Relaxed surfaces of LiCu3 (Cmmm)

Miller indices refer to the conventional cell with roughly a = 5.2 Å, b = 7.1 Å, c = 2.6 Å. A slab's termination, or an adsorbate's site, needn't be the most stable one. Unless it was free, the lattice is the bulk crystal's, which may come from another functional.

A (021) slab with CO2H added as an adsorbate (1 C, 12 Cu, 1 H, 4 Li and 2 O atoms), relaxed in r2SCAN with the first 8 atoms held:
20
Lattice="5.068 0 0 -2.534 4.4247 0 0 0 20.3546" pbc="T T F"
Li 0 0.028 5.043
Cu 1.282 2.225 5.893
Cu 3.786 2.225 5.893
Cu 0 4.42 5.958
Li 0 1.364 7.819
Cu 2.534 1.437 7.928
Cu -1.278 3.64 7.902
Cu 1.278 3.64 7.902
Cu 1.266 0.675 9.946
Cu 3.8 0.68 9.945
Cu 2.536 2.905 9.924
Li 0.004 2.97 10.023
Cu 1.284 2.108 11.894
Cu 3.802 2.124 11.9
Cu 2.529 4.343 11.994
Li 0.028 4.228 13.406
C 4.95 0.001 13.921
O 1.093 0.159 14.574
O 1.433 4.34 14.657
H 0.937 0.165 15.534

A (021) slab with CO2H added as an adsorbate (1 C, 12 Cu, 1 H, 4 Li and 2 O atoms), relaxed in r2SCAN with the first 8 atoms held:
20
Lattice="5.068 0 0 -2.534 4.4247 0 0 0 20.3546" pbc="T T F"
Li 0 0.028 5.043
Cu 1.282 2.225 5.893
Cu 3.786 2.225 5.893
Cu 0 4.42 5.958
Li 0 1.364 7.819
Cu 2.534 1.437 7.928
Cu -1.278 3.64 7.902
Cu 1.278 3.64 7.902
Cu 1.255 0.697 9.924
Cu 3.813 0.697 9.924
Cu 2.534 2.841 9.904
Li 0 3.011 10.292
Cu 2.534 4.234 11.825
Cu 1.343 1.876 12.092
Cu 3.725 1.876 12.092
Li 0 3.729 13.578
C 2.534 1.841 13.832
O 2.534 3.077 14.483
O 2.534 0.858 14.595
H 2.534 2.891 15.441

A (021) slab with CO2H added as an adsorbate (1 C, 12 Cu, 1 H, 4 Li and 2 O atoms), relaxed in r2SCAN with the first 8 atoms held:
20
Lattice="5.068 0 0 -2.534 4.4247 0 0 0 20.3546" pbc="T T F"
Li 0 0.028 5.043
Cu 1.282 2.225 5.893
Cu 3.786 2.225 5.893
Cu 0 4.42 5.958
Li 0 1.364 7.819
Cu 2.534 1.437 7.928
Cu -1.278 3.64 7.902
Cu 1.278 3.64 7.902
Cu 1.261 0.662 9.948
Cu 3.808 0.682 9.932
Cu 2.551 2.894 9.918
Li 0.027 2.975 10.017
Cu -1.219 2.135 11.872
Cu 1.331 2.064 11.88
Cu 2.55 4.322 11.956
Li -0.02 4.225 13.507
O 1.794 4.372 13.88
C -2.5 4.379 14.895
O -1.265 4.368 14.859
H 2.061 4.395 15.873

A (021) slab with CO2H added as an adsorbate (1 C, 12 Cu, 1 H, 4 Li and 2 O atoms), relaxed in r2SCAN with the first 8 atoms held:
20
Lattice="5.068 0 0 -2.534 4.4247 0 0 0 20.3546" pbc="T T F"
Li 0 0.028 5.043
Cu 1.282 2.225 5.893
Cu 3.786 2.225 5.893
Cu 0 4.42 5.958
Li 0 1.364 7.819
Cu 2.534 1.437 7.928
Cu -1.278 3.64 7.902
Cu 1.278 3.64 7.902
Cu 2.534 2.89 9.903
Cu 1.271 0.662 9.96
Cu 3.797 0.662 9.96
Li 0 2.949 10.002
Cu 1.244 2.13 11.872
Cu 3.824 2.13 11.872
Cu 2.534 4.319 11.945
Li 2.534 0.036 13.137
O 2.534 1.719 13.92
O 2.534 3.96 14.056
C 2.534 2.806 14.553
H 2.534 2.739 15.655

A (021) slab (12 Cu and 4 Li atoms), relaxed in r2SCAN with the first 8 atoms held:
16
Lattice="5.068 0 0 -2.534 4.4247 0 0 0 20.3546" pbc="T T F"
Li 0 0.028 5.043
Cu 1.282 2.225 5.893
Cu 3.786 2.225 5.893
Cu 0 4.42 5.958
Li 0 1.364 7.819
Cu 2.534 1.437 7.928
Cu -1.278 3.64 7.902
Cu 1.278 3.64 7.902
Cu 1.277 0.674 9.94
Cu 3.79 0.674 9.94
Cu 2.534 2.874 9.914
Li -0.001 2.942 10.009
Cu 1.279 2.098 11.944
Cu 3.787 2.098 11.945
Cu 2.534 4.324 11.879
Li -0.001 4.293 12.797
